Relaxed point defects in Sn2GeO6 (P21/c)

Each is one defect in a periodic cell, named by the atoms that it adds and removes. Nearby atoms may have rearranged, and its site needn't be the most stable one. Unless it was free, the lattice is the bulk crystal's, which may come from another functional.

One interstitial Ge atom (Ge17O96Sn32, charge +3, atomic moments summing to 0.9 μB), loosely relaxed in r2SCAN+rVV10:
145
Lattice="0 -9.1586 0 -12.8816 0 0.0089 -2.6857 0 -13.336" pbc="T T T"
Sn -7.518 -4.975 -13.317
Sn -10.706 -4.597 -13.322
O -3.464 -8.133 -13.08
O -3.518 -3.599 -13.058
O -12.185 -5.892 -12.959
Ge -7.717 -2.255 -13.031
O -12.202 -1.305 -12.939
Ge -4.761 -6.882 -12.584
Ge -4.737 -2.329 -12.579
O -13.588 -7.863 -12.489
O -9.186 -5.742 -12.495
O -13.612 -3.287 -12.494
O -9.117 -1.171 -12.458
O -6.467 -1.071 -12.235
O -6.21 -5.685 -12.03
Sn -15.039 -9.157 -11.879
Sn -15.035 -4.609 -11.875
O -10.7 -7.945 -11.756
O -10.729 -3.325 -11.753
O -7.962 -3.423 -11.606
O -7.92 -7.994 -11.548
O -3.641 -5.936 -11.452
O -3.694 -1.309 -11.47
Sn -12.419 -6.88 -11.132
Sn -12.469 -2.306 -11.122
O -5.151 -7.873 -10.986
Ge -9.333 -6.875 -10.981
O -5.225 -3.173 -10.965
Ge -9.44 -2.297 -10.859
O -13.845 -5.593 -10.577
O -13.885 -1.025 -10.573
Sn -6.641 -9.139 -10.358
O -10.816 -5.82 -10.413
O -10.865 -1.228 -10.388
Sn -6.579 -4.573 -10.326
O -2.367 -8.19 -10.093
O -2.385 -3.607 -10.105
O -8.122 -5.86 -9.929
O -8.123 -1.342 -9.912
O -12.577 -8.122 -9.567
Sn -3.875 -6.893 -9.642
O -12.577 -3.544 -9.551
Sn -3.868 -2.272 -9.637
O -9.5 -7.892 -9.394
O -9.52 -3.335 -9.345
O -5.286 -5.521 -9.085
O -5.325 -0.938 -9.107
Ge -14.11 -4.593 -8.921
Ge -14.101 -0.006 -8.917
Sn -10.986 -9.134 -8.797
Sn -10.999 -4.605 -8.796
O -6.804 -8.192 -8.562
O -2.588 -5.771 -8.463
O -6.795 -3.617 -8.55
O -2.591 -1.177 -8.45
O -12.679 -5.637 -8.21
O -12.67 -1.039 -8.207
Sn -8.29 -6.858 -8.111
Sn -8.285 -2.293 -8.076
O -4.197 -7.923 -7.905
O -4.198 -3.33 -7.911
O -14.209 -8.002 -7.456
O -9.732 -5.546 -7.51
O -14.213 -3.421 -7.463
O -9.736 -0.964 -7.521
Ge -5.577 0 -7.456
Ge -5.562 -4.581 -7.442
O -11.15 -8.14 -7.013
O -6.95 -5.807 -6.985
O -11.155 -3.578 -7.013
O -6.95 -1.23 -6.97
Sn -2.904 -6.851 -6.701
Sn -2.907 -2.274 -6.695
Sn -12.676 -6.883 -6.625
Sn -12.672 -2.304 -6.637
O -8.613 -7.921 -6.383
O -8.606 -3.34 -6.356
O -4.407 -5.563 -6.309
O -4.422 -0.996 -6.306
Ge -9.993 -9.156 -5.892
O -1.375 -5.733 -5.873
Ge -9.996 -4.576 -5.883
O -1.381 -1.161 -5.859
O -5.845 -8.182 -5.83
O -5.836 -3.597 -5.816
O -11.377 -5.82 -5.42
O -11.376 -1.242 -5.426
Sn -7.294 -6.857 -5.259
Sn -7.275 -2.273 -5.235
O -2.909 -8.081 -5.083
O -2.912 -3.495 -5.077
O -12.983 -7.984 -4.878
O -12.991 -3.396 -4.874
O -8.758 -5.523 -4.785
O -8.757 -0.952 -4.79
Sn -4.611 -9.126 -4.526
Sn -4.609 -4.553 -4.513
Ge -1.46 -9.153 -4.418
Ge -1.465 -4.57 -4.426
O -10.255 -8.225 -4.262
O -10.253 -3.638 -4.251
O -6.021 -5.889 -3.976
O -6.053 -1.25 -3.915
O -3.007 -5.596 -3.8
O -3.025 -1.004 -3.751
Sn -11.679 -6.886 -3.697
Sn -11.682 -2.303 -3.696
O -7.484 -7.825 -3.443
O -7.448 -3.268 -3.425
O -13.209 -5.588 -3.266
O -13.217 -1.024 -3.249
Sn -8.968 -4.589 -2.973
Sn -8.966 -0.016 -2.987
O -4.768 -3.289 -2.889
O -4.761 -8.002 -2.832
O -1.657 -8.186 -2.748
O -1.696 -3.618 -2.722
Ge -6.323 -6.847 -2.381
O -10.386 -5.926 -2.389
Ge -6.323 -2.269 -2.367
O -10.386 -1.354 -2.39
Sn -3.066 -6.881 -2.301
Sn -3.092 -2.307 -2.275
O -11.868 -7.832 -1.879
O -11.859 -3.258 -1.873
O -7.571 -5.574 -1.787
O -7.628 -1.095 -1.754
O -4.824 -5.901 -1.672
Sn -0.427 -4.623 -1.485
Sn -0.44 -0.04 -1.474
O -9.274 -8.107 -1.256
O -4.89 -1.264 -1.31
O -9.223 -3.509 -1.228
O -1.957 -5.851 -0.869
O -1.953 -1.384 -0.855
O -6.533 -7.919 -0.837
Ge -10.66 -6.88 -0.772
Ge -10.654 -2.299 -0.769
O -6.23 -3.387 -0.701
O -3.236 -7.809 -0.426
O -12.044 -5.665 -0.277
O -3.557 -3.284 -0.278
O -12.056 -1.092 -0.272
Sn -4.9 -8.701 -0.072
Sn -8.062 -0.005 -0.015

One interstitial Sn atom (Ge16O96Sn33, charge +4), loosely relaxed in r2SCAN+rVV10:
145
Lattice="0 -9.1586 0 -12.8816 0 0.0089 -2.6857 0 -13.336" pbc="T T T"
O -3.458 -8.279 -13.062
O -3.437 -3.607 -13.062
O -12.247 -5.802 -12.932
O -12.23 -1.213 -12.944
Ge -4.827 -7.254 -12.594
Sn -4.855 -1.892 -12.604
O -13.571 -7.802 -12.505
O -9.212 -5.653 -12.499
Ge -4.875 -4.612 -12.541
O -13.557 -3.198 -12.498
O -9.184 -1.072 -12.506
O -6.338 -5.559 -12.061
O -6.41 -0.858 -12.046
Sn -14.809 -4.606 -11.898
Sn -14.899 0.001 -11.871
O -10.707 -7.883 -11.783
O -10.701 -3.284 -11.774
O -7.899 -7.943 -11.578
O -3.757 -5.841 -11.601
O -7.89 -3.389 -11.581
O -3.534 -1.257 -11.312
Sn -12.37 -6.867 -11.123
O -5.122 -3.376 -11.065
Sn -12.364 -2.243 -11.119
Ge -9.308 -6.85 -11.041
Ge -9.292 -2.241 -11.039
O -5.154 -7.822 -10.914
O -13.855 -5.658 -10.537
O -13.813 -1.003 -10.538
O -10.796 -5.804 -10.4
O -10.779 -1.217 -10.384
Sn -6.731 -9.052 -10.278
Sn -6.804 -4.479 -10.232
O -2.355 -8.125 -10.122
O -2.383 -3.647 -10.137
O -8.141 -5.896 -9.89
O -8.117 -1.304 -9.897
O -12.562 -8.092 -9.559
Sn -3.874 -6.824 -9.616
O -12.581 -3.54 -9.603
Sn -3.823 -2.275 -9.579
O -9.477 -7.887 -9.415
O -9.45 -3.313 -9.421
O -5.316 -5.446 -9.135
O -5.324 -0.932 -9.124
Ge -14.083 -9.122 -8.906
Ge -14.088 -4.565 -8.903
Sn -10.961 -9.116 -8.816
Sn -10.957 -4.535 -8.837
O -6.78 -8.138 -8.504
O -2.592 -5.728 -8.454
O -6.763 -3.526 -8.493
O -2.562 -1.145 -8.434
O -12.653 -5.582 -8.211
O -12.649 -1.007 -8.208
Sn -8.329 -6.858 -8.071
Sn -8.319 -2.25 -8.074
O -4.184 -7.899 -7.917
O -4.16 -3.326 -7.889
O -14.198 -7.957 -7.463
O -9.732 -5.502 -7.52
O -14.206 -3.384 -7.468
O -9.727 -0.919 -7.514
Ge -5.561 -9.156 -7.443
Ge -5.557 -4.566 -7.429
O -11.122 -8.098 -7.027
O -6.949 -5.782 -6.988
O -11.13 -3.522 -7.042
O -6.95 -1.202 -6.966
Sn -2.898 -6.834 -6.692
Sn -2.889 -2.237 -6.659
Sn -12.655 -6.844 -6.644
Sn -12.661 -2.274 -6.643
O -8.592 -3.311 -6.356
O -8.592 -7.895 -6.347
O -4.405 -5.56 -6.302
O -4.411 -0.974 -6.301
Ge -9.975 -9.124 -5.894
O -1.375 -5.7 -5.88
Ge -9.977 -4.536 -5.898
O -1.359 -1.117 -5.873
O -5.819 -8.153 -5.826
O -5.812 -3.585 -5.813
O -11.361 -1.202 -5.451
O -11.366 -5.773 -5.44
Sn -7.254 -6.823 -5.231
Sn -7.247 -2.253 -5.223
O -2.911 -8.057 -5.092
O -2.909 -3.482 -5.055
O -12.971 -7.938 -4.894
O -12.987 -3.367 -4.87
O -8.755 -5.506 -4.8
O -8.75 -0.938 -4.797
Sn -4.614 -9.105 -4.502
Sn -4.609 -4.564 -4.496
Ge -1.467 -9.091 -4.432
Ge -1.469 -4.553 -4.426
O -10.228 -8.206 -4.259
O -10.24 -3.614 -4.259
O -6.041 -5.833 -3.913
O -6.013 -1.262 -3.909
O -2.993 -0.98 -3.794
Sn -11.628 -6.863 -3.738
O -2.995 -5.588 -3.744
Sn -11.64 -2.252 -3.737
O -7.438 -7.801 -3.428
O -7.432 -3.221 -3.419
O -13.187 -5.597 -3.306
O -13.173 -0.954 -3.321
Sn -8.903 -9.146 -3.001
Sn -8.916 -4.556 -3
O -4.776 -7.916 -2.868
O -4.769 -3.367 -2.864
O -1.66 -8.078 -2.728
O -1.673 -3.62 -2.696
O -10.403 -5.852 -2.401
O -10.398 -1.263 -2.402
Ge -6.302 -6.822 -2.287
Sn -3.142 -2.309 -2.331
Ge -6.283 -2.24 -2.283
Sn -3.167 -6.859 -2.22
O -11.844 -7.765 -1.888
O -11.852 -3.165 -1.892
O -7.657 -5.639 -1.765
O -7.638 -1.061 -1.774
Sn -0.363 -9.154 -1.573
Sn -13.166 -4.615 -1.587
O -4.839 -5.833 -1.501
O -4.799 -1.326 -1.467
O -9.246 -8.064 -1.264
O -9.277 -3.478 -1.261
O -1.934 -1.242 -1.097
O -6.451 -7.963 -0.808
Ge -10.592 -6.85 -0.804
O -6.48 -3.376 -0.803
Ge -10.61 -2.224 -0.799
O -1.929 -5.847 -0.682
O -3.353 -7.918 -0.415
O -12.038 -5.662 -0.294
O -3.263 -3.454 -0.303
O -12.079 -1.088 -0.284
Sn -8.022 -9.137 -0.024
Sn -4.984 -9.08 -0.008
Sn -8.063 -4.544 -0.014
Sn -5.052 -4.513 -0.004

One interstitial Sn atom (Ge16O96Sn33, charge +2), loosely relaxed in r2SCAN+rVV10:
145
Lattice="0 -9.1586 0 -12.8816 0 0.0089 -2.6857 0 -13.336" pbc="T T T"
Sn -7.506 -5.027 -13.307
O -3.456 -8.138 -13.073
O -3.475 -3.597 -13.06
O -12.186 -5.887 -12.96
Sn -7.704 -2.246 -12.974
O -12.214 -1.308 -12.938
Ge -4.742 -6.88 -12.58
Ge -4.688 -2.326 -12.583
O -13.582 -7.86 -12.488
O -9.202 -5.77 -12.502
O -13.613 -3.292 -12.498
O -9.226 -1.104 -12.389
O -6.336 -0.988 -12.192
O -6.183 -5.712 -12.016
Sn -15.024 -9.156 -11.878
Sn -15.021 -4.614 -11.873
O -10.72 -7.94 -11.741
O -10.75 -3.338 -11.736
O -7.916 -7.983 -11.557
O -8 -3.542 -11.502
O -3.644 -1.326 -11.459
O -3.62 -5.933 -11.448
Sn -12.416 -6.876 -11.13
Sn -12.486 -2.316 -11.122
O -5.122 -7.863 -10.97
Ge -9.336 -6.882 -10.977
O -5.215 -3.18 -10.969
Ge -9.493 -2.298 -10.811
O -13.837 -5.592 -10.57
O -13.876 -1.017 -10.564
Sn -6.627 -9.116 -10.36
O -10.814 -5.823 -10.395
Sn -6.573 -4.592 -10.313
O -10.91 -1.239 -10.345
O -2.357 -8.184 -10.09
O -2.379 -3.608 -10.1
O -8.118 -5.881 -9.914
O -8.116 -1.352 -9.923
O -12.584 -8.108 -9.552
Sn -3.862 -6.887 -9.637
Sn -3.872 -2.277 -9.633
O -12.585 -3.542 -9.536
O -9.501 -7.908 -9.391
O -9.546 -3.326 -9.301
O -5.276 -5.525 -9.071
O -5.322 -0.937 -9.101
Ge -14.112 -4.589 -8.915
Ge -14.104 -0.002 -8.912
Sn -10.998 -9.125 -8.784
Sn -11.009 -4.613 -8.785
O -6.8 -8.189 -8.556
O -2.585 -5.768 -8.455
O -6.788 -3.617 -8.542
O -2.59 -1.177 -8.449
O -12.686 -5.639 -8.201
O -12.678 -1.029 -8.191
Sn -8.295 -6.865 -8.11
Sn -8.275 -2.285 -8.078
O -4.188 -7.924 -7.904
O -4.194 -3.332 -7.907
Ge -5.57 -9.156 -7.456
O -9.74 -5.556 -7.503
O -14.216 -3.42 -7.458
O -9.736 -0.961 -7.519
O -14.215 -8.001 -7.449
Ge -5.564 -4.58 -7.437
O -11.15 -8.134 -7.005
O -6.955 -5.805 -6.988
O -11.164 -3.584 -7.005
O -6.949 -1.223 -6.969
Sn -2.907 -6.849 -6.694
Sn -2.907 -2.269 -6.694
Sn -12.682 -6.884 -6.62
Sn -12.674 -2.305 -6.636
O -8.613 -7.928 -6.384
O -8.611 -3.342 -6.364
O -4.41 -5.565 -6.306
O -4.421 -0.996 -6.306
O -1.376 -5.731 -5.873
Ge -9.998 -4.579 -5.884
O -1.379 -1.159 -5.863
Ge -9.995 0 -5.891
O -5.839 -8.177 -5.834
O -5.837 -3.594 -5.821
O -11.382 -5.82 -5.419
O -11.379 -1.24 -5.429
Sn -7.295 -6.857 -5.268
Sn -7.284 -2.277 -5.244
O -2.911 -8.08 -5.082
O -2.91 -3.496 -5.085
O -12.985 -7.986 -4.879
O -12.988 -3.395 -4.878
O -8.765 -5.527 -4.791
O -8.766 -0.958 -4.794
Sn -4.613 -9.13 -4.523
Sn -4.61 -4.55 -4.515
Ge -1.463 -9.156 -4.42
Ge -1.461 -4.566 -4.429
O -10.257 -8.224 -4.263
O -10.258 -3.635 -4.258
O -6.033 -5.878 -3.99
O -6.067 -1.249 -3.938
O -3.003 -5.591 -3.809
O -3.017 -1.011 -3.77
Sn -11.681 -6.89 -3.698
Sn -11.682 -2.3 -3.699
O -7.487 -7.831 -3.464
O -7.465 -3.267 -3.444
O -13.208 -5.593 -3.271
O -13.211 -1.019 -3.256
Sn -8.978 -4.586 -2.981
Sn -8.965 -0.017 -2.991
O -4.773 -3.291 -2.907
O -1.656 -8.188 -2.755
O -4.763 -7.987 -2.849
O -1.678 -3.612 -2.74
Ge -6.34 -6.836 -2.401
O -10.398 -5.92 -2.395
Ge -6.335 -2.269 -2.386
O -10.39 -1.349 -2.396
Sn -3.057 -6.873 -2.31
Sn -3.086 -2.313 -2.286
O -11.873 -7.83 -1.88
O -11.859 -3.256 -1.88
O -7.605 -5.59 -1.807
O -7.637 -1.089 -1.759
O -4.829 -5.906 -1.69
Sn -0.42 -4.622 -1.489
Sn -0.437 -0.038 -1.475
O -4.874 -1.219 -1.413
O -9.289 -8.102 -1.264
O -9.238 -3.51 -1.234
O -6.57 -7.896 -0.864
O -1.933 -5.854 -0.875
O -1.927 -1.385 -0.869
Ge -10.66 -6.873 -0.775
O -6.3 -3.434 -0.755
Ge -10.653 -2.298 -0.774
O -3.217 -7.791 -0.438
O -12.038 -5.668 -0.279
O -3.453 -3.354 -0.327
O -12.05 -1.091 -0.275
Sn -4.911 -8.643 -0.118
Sn -8.081 -9.151 -0.01
Sn -8.016 -4.594 0.002

One interstitial Sn atom (Ge16O96Sn33, charge +3, atomic moments summing to 0.9 μB), loosely relaxed in r2SCAN+rVV10:
145
Lattice="0 -9.1586 0 -12.8816 0 0.0089 -2.6857 0 -13.336" pbc="T T T"
Sn -7.512 -5.019 -13.306
O -3.46 -8.14 -13.075
O -3.475 -3.601 -13.062
O -12.185 -5.888 -12.958
Sn -7.704 -2.243 -12.973
O -12.214 -1.308 -12.937
Ge -4.742 -6.878 -12.582
Ge -4.681 -2.335 -12.587
O -13.581 -7.862 -12.489
O -9.201 -5.769 -12.507
O -13.61 -3.292 -12.499
O -9.225 -1.107 -12.389
O -6.355 -0.967 -12.203
O -6.193 -5.704 -12.021
Sn -15.026 -9.155 -11.879
Sn -15.02 -4.616 -11.874
O -10.716 -7.939 -11.747
O -10.744 -3.334 -11.741
O -7.918 -7.984 -11.564
O -3.627 -5.93 -11.45
O -8.001 -3.547 -11.512
O -3.655 -1.324 -11.464
Sn -12.418 -6.877 -11.129
Sn -12.489 -2.315 -11.122
O -5.133 -7.855 -10.974
Ge -9.339 -6.882 -10.977
O -5.229 -3.17 -10.979
Ge -9.496 -2.296 -10.812
O -13.84 -5.593 -10.569
O -13.881 -1.018 -10.567
Sn -6.631 -9.112 -10.359
O -10.814 -5.822 -10.4
Sn -6.576 -4.591 -10.313
O -10.91 -1.237 -10.349
O -2.361 -8.186 -10.093
O -2.384 -3.609 -10.103
O -8.117 -5.884 -9.92
O -8.114 -1.358 -9.932
O -12.584 -8.111 -9.555
Sn -3.863 -6.887 -9.639
Sn -3.874 -2.275 -9.636
O -12.584 -3.544 -9.542
O -9.5 -7.91 -9.395
O -9.544 -3.328 -9.307
O -5.277 -5.521 -9.077
O -5.325 -0.934 -9.107
Ge -14.114 -4.589 -8.915
Ge -14.106 -0.003 -8.912
Sn -11 -9.125 -8.782
Sn -11.011 -4.612 -8.784
O -6.804 -8.191 -8.557
O -2.588 -5.768 -8.456
O -6.79 -3.617 -8.546
O -2.594 -1.177 -8.451
O -12.688 -5.639 -8.202
O -12.68 -1.03 -8.193
Sn -8.299 -6.865 -8.109
Sn -8.278 -2.286 -8.078
O -4.193 -7.922 -7.906
O -4.198 -3.33 -7.91
Ge -5.571 -9.157 -7.456
O -9.739 -5.554 -7.506
O -14.216 -3.419 -7.458
O -9.734 -0.96 -7.522
O -14.215 -8.001 -7.45
Ge -5.564 -4.58 -7.438
O -11.15 -8.133 -7.004
O -6.954 -5.806 -6.989
O -11.163 -3.582 -7.006
O -6.948 -1.225 -6.971
Sn -2.908 -6.85 -6.695
Sn -2.908 -2.269 -6.696
Sn -12.682 -6.884 -6.619
Sn -12.675 -2.304 -6.635
O -8.611 -7.926 -6.382
O -8.609 -3.341 -6.363
O -4.41 -5.563 -6.308
O -4.42 -0.994 -6.306
O -1.378 -5.732 -5.872
Ge -9.998 -4.578 -5.884
O -1.381 -1.159 -5.86
Ge -9.994 0.001 -5.891
O -5.84 -8.177 -5.833
O -5.837 -3.594 -5.819
O -11.381 -5.82 -5.418
O -11.378 -1.24 -5.428
Sn -7.293 -6.856 -5.266
Sn -7.282 -2.275 -5.243
O -2.91 -8.078 -5.078
O -2.911 -3.493 -5.08
O -12.984 -7.986 -4.877
O -12.988 -3.395 -4.876
O -8.762 -5.525 -4.79
O -8.763 -0.956 -4.792
Sn -4.612 -9.127 -4.523
Sn -4.61 -4.548 -4.517
Ge -1.462 -9.155 -4.419
Ge -1.461 -4.566 -4.429
O -10.254 -8.226 -4.261
O -10.254 -3.636 -4.256
O -6.028 -5.878 -3.983
O -6.062 -1.249 -3.934
O -3.007 -5.587 -3.804
O -3.021 -1.007 -3.763
Sn -11.679 -6.89 -3.697
Sn -11.68 -2.3 -3.699
O -7.481 -7.833 -3.46
O -7.458 -3.268 -3.439
O -13.211 -5.594 -3.271
O -13.213 -1.021 -3.252
Sn -8.974 -4.589 -2.978
Sn -8.963 -0.017 -2.99
O -4.77 -3.287 -2.897
O -4.759 -7.985 -2.843
O -1.657 -8.191 -2.75
O -1.679 -3.615 -2.734
Ge -6.336 -6.839 -2.399
O -10.394 -5.923 -2.392
Ge -6.331 -2.268 -2.387
O -10.385 -1.351 -2.393
Sn -3.052 -6.872 -2.312
Sn -3.082 -2.313 -2.288
O -11.869 -7.831 -1.879
O -11.856 -3.257 -1.879
O -7.599 -5.596 -1.801
O -7.63 -1.094 -1.754
O -4.828 -5.908 -1.679
Sn -0.415 -4.626 -1.491
Sn -0.435 -0.039 -1.475
O -4.874 -1.211 -1.401
O -9.28 -8.104 -1.263
O -9.231 -3.51 -1.233
O -6.558 -7.908 -0.856
O -1.935 -5.854 -0.873
O -1.937 -1.39 -0.864
Ge -10.659 -6.876 -0.775
O -6.287 -3.441 -0.75
Ge -10.653 -2.299 -0.773
O -3.217 -7.79 -0.438
O -12.038 -5.67 -0.278
O -3.459 -3.356 -0.323
O -12.054 -1.093 -0.274
Sn -4.901 -8.646 -0.115
Sn -8.082 -9.155 -0.009
Sn -8.021 -4.597 0.003

O in place of one Ge atom (Ge15O97Sn32, charge -2), loosely relaxed in r2SCAN+rVV10:
144
Lattice="0 -9.1586 0 -12.8816 0 0.0089 -2.6857 0 -13.336" pbc="T T T"
Sn -7.58 -9.129 -13.318
Sn -7.576 -4.554 -13.305
O -3.497 -8.111 -13.042
O -12.208 -5.863 -12.974
O -3.512 -3.521 -13.021
O -12.217 -1.277 -12.953
O -13.625 -7.837 -12.492
Ge -4.887 -6.878 -12.549
O -9.18 -5.683 -12.537
O -13.617 -3.262 -12.486
Ge -4.92 -2.271 -12.538
O -9.176 -1.112 -12.529
O -6.291 -5.626 -12.092
O -6.316 -1.022 -12.067
Sn -15.066 -4.593 -11.883
Sn -15.07 -0.01 -11.875
O -10.73 -7.889 -11.791
O -10.722 -3.31 -11.802
O -7.963 -8.002 -11.602
O -7.913 -3.451 -11.56
O -3.662 -5.929 -11.453
O -3.702 -1.326 -11.414
Sn -12.428 -6.87 -11.155
Ge -9.314 -6.834 -11.063
Sn -12.42 -2.293 -11.142
Ge -9.297 -2.28 -11.08
O -5.146 -7.839 -10.961
O -5.177 -3.241 -10.937
O -13.83 -5.563 -10.6
O -13.879 -1.041 -10.576
O -10.843 -5.787 -10.458
Sn -6.705 -9.053 -10.353
Sn -6.632 -4.57 -10.359
O -10.826 -1.233 -10.435
O -2.324 -8.169 -10.119
O -2.34 -3.59 -10.105
O -8.2 -5.81 -9.94
O -8.178 -1.308 -9.929
O -12.571 -8.128 -9.593
Sn -3.882 -6.877 -9.622
O -12.559 -3.529 -9.555
Sn -3.854 -2.339 -9.626
O -9.581 -7.822 -9.422
O -9.563 -3.306 -9.442
O -5.279 -5.458 -9.11
O -5.572 -1.202 -9.128
Sn -10.966 -9.149 -8.851
Ge -14.077 -4.574 -8.922
Ge -14.108 -0.003 -8.933
Sn -10.965 -4.601 -8.835
O -6.827 -8.007 -8.741
O -2.531 -5.722 -8.467
O -6.835 -3.642 -8.543
O -2.631 -1.169 -8.432
O -12.642 -5.624 -8.204
Sn -8.356 -2.349 -8.152
O -12.661 -1.044 -8.219
Sn -8.276 -6.876 -8.131
O -4.067 -7.895 -7.966
O -4.195 -3.339 -7.89
O -5.616 -0.847 -7.733
O -14.157 -8.014 -7.471
O -9.7 -5.509 -7.524
O -14.2 -3.39 -7.465
O -9.712 -0.946 -7.54
Ge -5.578 -4.614 -7.445
O -6.936 -1.212 -7.133
O -11.154 -8.16 -7.033
O -6.961 -5.803 -6.985
O -11.137 -3.567 -7.031
Sn -2.927 -6.892 -6.724
Sn -12.67 -6.889 -6.623
Sn -12.669 -2.299 -6.628
Sn -2.924 -2.256 -6.633
O -8.621 -7.885 -6.367
O -4.384 -5.545 -6.306
O -8.597 -3.264 -6.348
Ge -9.964 -9.136 -5.906
O -1.368 -5.771 -5.854
Ge -9.958 -4.567 -5.891
O -5.906 -3.709 -5.804
O -4.464 -1.478 -5.764
O -1.35 -1.162 -5.821
O -5.73 -8.08 -5.681
O -11.351 -5.833 -5.429
O -11.344 -1.257 -5.432
Sn -7.196 -6.88 -5.244
Sn -7.149 -2.235 -5.239
O -2.875 -8.141 -5.124
O -2.851 -3.586 -5.085
O -12.963 -7.981 -4.865
O -12.975 -3.404 -4.868
O -8.724 -5.52 -4.818
O -8.696 -0.925 -4.849
Sn -4.612 -9.145 -4.496
Sn -4.585 -4.576 -4.49
Ge -1.474 -9.135 -4.364
Ge -1.465 -4.602 -4.388
O -10.258 -8.252 -4.249
O -10.258 -3.658 -4.25
O -6.063 -5.799 -3.875
O -6.164 -1.171 -3.817
Sn -11.675 -6.882 -3.684
O -2.995 -5.638 -3.727
Sn -11.682 -2.301 -3.687
O -2.949 -0.929 -3.597
O -7.503 -7.771 -3.385
O -7.462 -3.227 -3.429
O -13.163 -5.535 -3.234
O -13.162 -0.957 -3.229
Sn -8.91 -4.6 -3.004
Sn -8.908 -0.022 -2.997
O -4.772 -3.292 -2.938
O -4.763 -7.921 -2.85
O -1.637 -8.071 -2.727
O -1.711 -3.571 -2.721
O -10.368 -5.928 -2.414
O -10.37 -1.351 -2.414
Ge -6.279 -6.846 -2.28
Ge -6.307 -2.262 -2.269
Sn -3.16 -6.884 -2.163
Sn -3.164 -2.289 -2.169
O -11.878 -7.812 -1.864
O -11.896 -3.222 -1.862
O -7.657 -5.671 -1.765
O -7.697 -1.119 -1.734
O -4.849 -5.818 -1.526
O -4.87 -1.27 -1.51
Sn -0.494 -9.15 -1.444
Sn -0.504 -4.564 -1.436
O -9.288 -3.535 -1.253
O -9.293 -8.122 -1.245
O -6.427 -8.02 -0.812
Ge -10.655 -6.864 -0.781
O -1.942 -5.899 -0.833
O -6.415 -3.441 -0.813
Ge -10.657 -2.282 -0.775
O -1.942 -1.318 -0.821
O -3.352 -7.88 -0.354
O -3.366 -3.288 -0.352
O -12.046 -5.619 -0.301
O -12.05 -1.048 -0.286
Sn -8.017 -9.156 -0.018
Sn -8.014 -4.581 -0.033
